Relaxed structures: Pnnm CuSe2(101) on P-4m2 InGaAs2(100) [zincblende (110)]

2 cells of CuSe2(101) on 3 of InGaAs2(100), with [010] along [001]; the film is strained by −0.9% and −4.3% in the plane and +4.1% along its normal. The learned potential PET-MAD placed the film on the substrate, for up to three pairs of terminations. DFT then relaxed up to 6 Å on each side of the interface, with the rest of the substrate held and the rest of the film rigid, and the same atoms of each slab alone.

The interface (36 As, 16 Cu, 18 Ga, 18 In and 32 Se atoms), relaxed in r2SCAN+rVV10:
120
Lattice="0 5.929 0 -12.3861 0 0 0 0 50.4" pbc="T T F"
As -8.261 1.472 7.252
As -4.133 1.472 7.252
As -0.004 1.472 7.252
Ga -10.325 2.571 8.021
Ga -6.197 2.571 8.021
Ga -2.068 2.571 8.021
In -8.256 0.029 9.487
In -4.128 0.029 9.487
In 0.001 0.029 9.487
As -10.323 4.346 9.682
As -6.194 4.346 9.682
As -2.065 4.346 9.682
As -12.384 1.565 11.658
As -8.255 1.565 11.658
As -4.127 1.565 11.658
Ga -10.32 2.944 11.723
Ga -6.191 2.944 11.723
Ga -2.063 2.944 11.723
In -8.257 0 13.759
In -4.129 0 13.759
In 0 0 13.759
As -10.322 4.327 13.759
As -6.193 4.327 13.759
As -2.064 4.327 13.759
As -8.257 1.602 15.823
As -4.129 1.602 15.823
As 0 1.602 15.823
Ga -10.322 2.965 15.823
Ga -6.193 2.965 15.823
Ga -2.064 2.965 15.823
In -8.257 0 17.887
In -4.129 0 17.887
In 0 0 17.887
As -10.322 4.327 17.887
As -6.193 4.327 17.887
As -2.064 4.327 17.887
As -8.257 1.602 19.952
As -4.129 1.602 19.952
As 0 1.602 19.952
Ga -10.322 2.965 19.952
Ga -6.193 2.965 19.952
Ga -2.064 2.965 19.952
In -8.257 0 22.016
In -4.129 0 22.016
In 0 0 22.016
As -10.322 4.327 22.016
As -6.193 4.327 22.016
As -2.064 4.327 22.016
As -8.257 1.602 24.081
As -4.129 1.602 24.081
As 0 1.602 24.081
Ga -10.322 2.965 24.081
Ga -6.193 2.965 24.081
Ga -2.064 2.965 24.081
As -10.323 4.323 26.141
As -2.041 4.346 26.107
As -6.188 4.353 26.119
In -12.37 0.025 26.18
In -8.262 0.014 26.166
In -4.114 0.012 26.157
As -8.223 1.645 28.234
As -4.108 1.676 28.192
Ga -10.326 2.964 28.207
Ga -6.173 3.027 28.189
Ga -2.021 3.033 28.183
As -12.385 1.564 28.312
As -6.143 4.574 30.15
In -3.838 5.923 30.147
In -0.039 5.603 30.183
In -8.466 5.888 30.2
As -10.294 4.113 30.348
As -2.112 4.049 30.377
Se -6.05 2.941 31.984
Se -3.028 1.254 32.441
Se -9.022 1.158 32.568
Se -12.275 2.663 32.691
Cu -9.911 3.461 32.793
Cu -3.849 3.447 33.214
Cu -0.698 0.482 33.259
Cu -6.93 0.315 33.498
Se -7.581 3.966 33.519
Se -10.682 5.641 33.519
Se -4.557 5.751 33.645
Se -1.389 4.12 33.771
Se -3.933 2.733 35.648
Se -0.8 1.135 35.704
Se -10.061 2.709 35.681
Se -6.943 1.175 35.755
Cu -10.829 0.435 36.2
Cu -4.603 0.43 36.211
Cu -1.541 3.436 36.206
Cu -7.772 3.409 36.311
Se -11.541 4.1 36.826
Se -5.412 4.12 36.822
Se -8.501 5.661 36.773
Se -2.283 5.677 36.878
Se -10.983 1.156 38.813
Se -4.79 1.156 38.813
Se -7.891 2.7 38.807
Se -1.698 2.7 38.807
Cu -8.642 0.471 39.426
Cu -2.449 0.471 39.426
Cu -11.735 3.382 39.427
Cu -5.542 3.382 39.427
Se -9.386 4.128 39.905
Se -3.193 4.128 39.905
Se -6.292 5.656 39.902
Se -0.099 5.656 39.902
Se -8.766 1.172 42.056
Se -2.573 1.172 42.056
Se -11.861 2.683 42.057
Se -5.668 2.683 42.057
Cu -6.373 0.342 42.321
Cu -0.18 0.342 42.321
Cu -9.465 3.514 42.322
Cu -3.271 3.514 42.322
Se -7.19 4.129 43.136
Se -0.997 4.129 43.136
Se -10.285 5.655 43.139
Se -4.092 5.655 43.139

The strained slab of Pnnm CuSe2(101) alone (16 Cu and 32 Se atoms), relaxed in r2SCAN+rVV10:
48
Lattice="0 5.929 0 -12.3861 0 0 0 0 24" pbc="T T F"
Se -9.134 1.181 6.703
Se -2.941 1.181 6.704
Se -12.231 2.701 6.705
Se -6.039 2.701 6.704
Cu -6.873 0.572 7.515
Cu -0.68 0.572 7.515
Cu -9.968 3.311 7.514
Cu -3.776 3.31 7.515
Se -7.56 4.146 7.79
Se -1.367 4.146 7.789
Se -10.657 5.665 7.787
Se -4.464 5.665 7.788
Se -6.936 1.173 9.931
Se -0.743 1.174 9.931
Se -10.034 2.708 9.93
Se -3.841 2.708 9.93
Cu -10.785 0.401 10.34
Cu -4.593 0.4 10.34
Cu -7.691 3.479 10.343
Cu -1.497 3.481 10.339
Se -11.554 4.117 11.013
Se -5.361 4.117 11.014
Se -8.459 5.694 11.012
Se -2.265 5.693 11.012
Se -10.953 1.169 12.993
Se -4.76 1.169 12.993
Se -7.861 2.712 12.987
Se -1.668 2.712 12.987
Cu -8.612 0.484 13.606
Cu -2.419 0.484 13.606
Cu -11.705 3.395 13.607
Cu -5.512 3.395 13.607
Se -9.356 4.141 14.085
Se -3.163 4.141 14.085
Se -6.262 5.669 14.082
Se -0.069 5.669 14.082
Se -8.736 1.185 16.236
Se -2.543 1.185 16.236
Se -11.831 2.696 16.236
Se -5.638 2.696 16.236
Cu -6.343 0.355 16.5
Cu -0.15 0.355 16.5
Cu -9.434 3.527 16.502
Cu -3.241 3.527 16.502
Se -7.16 4.142 17.316
Se -0.966 4.142 17.316
Se -10.255 5.668 17.319
Se -4.061 5.668 17.319

The interface (36 As, 16 Cu, 18 Ga, 18 In and 32 Se atoms), relaxed in r2SCAN+rVV10:
120
Lattice="0 5.929 0 -12.3861 0 0 0 0 50.4" pbc="T T F"
As -10.328 4.101 7.32
As -6.199 4.101 7.32
As -2.07 4.101 7.32
In -8.263 5.509 7.959
In -4.135 5.509 7.959
In -0.006 5.509 7.959
Ga -10.32 2.978 9.52
Ga -6.192 2.978 9.52
Ga -2.063 2.978 9.52
As -8.257 1.605 9.567
As -4.128 1.605 9.567
As 0 1.605 9.567
As -10.321 4.307 11.636
As -6.193 4.307 11.636
As -2.064 4.307 11.636
In -8.256 5.923 11.659
In -4.128 5.923 11.659
In 0.001 5.923 11.659
As -8.257 1.602 13.708
As -4.129 1.602 13.708
As 0 1.602 13.708
Ga -10.322 2.965 13.708
Ga -6.193 2.965 13.708
Ga -2.064 2.965 13.708
In -8.257 0 15.773
In -4.129 0 15.773
In 0 0 15.773
As -10.322 4.327 15.773
As -6.193 4.327 15.773
As -2.064 4.327 15.773
As -8.257 1.602 17.837
As -4.129 1.602 17.837
As 0 1.602 17.837
Ga -10.322 2.965 17.837
Ga -6.193 2.965 17.837
Ga -2.064 2.965 17.837
In -8.257 0 19.901
In -4.129 0 19.901
In 0 0 19.901
As -10.322 4.327 19.901
As -6.193 4.327 19.901
As -2.064 4.327 19.901
As -8.257 1.602 21.966
As -4.129 1.602 21.966
As 0 1.602 21.966
Ga -10.322 2.965 21.966
Ga -6.193 2.965 21.966
Ga -2.064 2.965 21.966
In -8.257 0 24.03
In -4.129 0 24.03
In 0 0 24.03
As -10.322 4.327 24.03
As -6.193 4.327 24.03
As -2.064 4.327 24.03
As -12.382 1.594 26.096
As -8.249 1.578 26.125
As -4.128 1.598 26.11
Ga -10.317 2.946 26.07
Ga -6.187 2.965 26.096
Ga -2.063 2.963 26.077
As -10.331 4.29 28.138
As -2.074 4.394 28.09
In -12.371 0.033 28.206
As -6.147 4.342 28.17
In -8.251 5.887 28.207
In -4.12 0.095 28.262
Ga -10.368 2.526 29.845
Ga -1.799 3.009 30.078
Ga -6.421 2.913 30.158
As -4.08 1.842 30.289
As -8.278 1.374 30.402
As -0.034 1.377 30.445
Se -4.01 0.119 32.059
Se -1.107 4.361 32.123
Se -6.858 4.206 32.318
Se -10.242 5.654 32.597
Cu -7.911 0.565 32.761
Cu -1.76 0.62 33.109
Cu -4.816 3.406 33.383
Cu -10.771 3.467 33.379
Se -5.591 1.135 33.535
Se -8.424 2.82 33.538
Se -2.444 2.939 33.516
Se -11.666 1.244 33.721
Se -1.833 5.812 35.543
Se -7.984 5.791 35.597
Se -11.109 4.216 35.682
Se -4.869 4.253 35.668
Cu -2.531 3.533 36.141
Cu -11.834 0.593 36.16
Cu -5.676 0.577 36.206
Cu -8.723 3.536 36.193
Se -3.316 1.285 36.699
Se -9.449 1.266 36.75
Se -6.378 2.827 36.776
Se -0.22 2.824 36.822
Se -8.895 4.25 38.741
Se -2.701 4.25 38.741
Se -11.987 5.793 38.747
Se -5.794 5.793 38.747
Cu -9.646 0.549 39.36
Cu -3.453 0.549 39.36
Cu -6.546 3.567 39.361
Cu -0.353 3.567 39.361
Se -7.296 1.293 39.836
Se -1.103 1.293 39.836
Se -10.39 2.821 39.839
Se -4.197 2.821 39.839
Se -6.672 4.266 41.99
Se -0.479 4.266 41.99
Se -9.77 5.777 41.99
Se -3.577 5.777 41.99
Cu -7.377 0.678 42.254
Cu -1.184 0.678 42.254
Cu -10.468 3.435 42.256
Cu -4.275 3.435 42.256
Se -11.289 1.294 43.073
Se -5.096 1.294 43.073
Se -8.193 2.82 43.07
Se -2 2.82 43.07
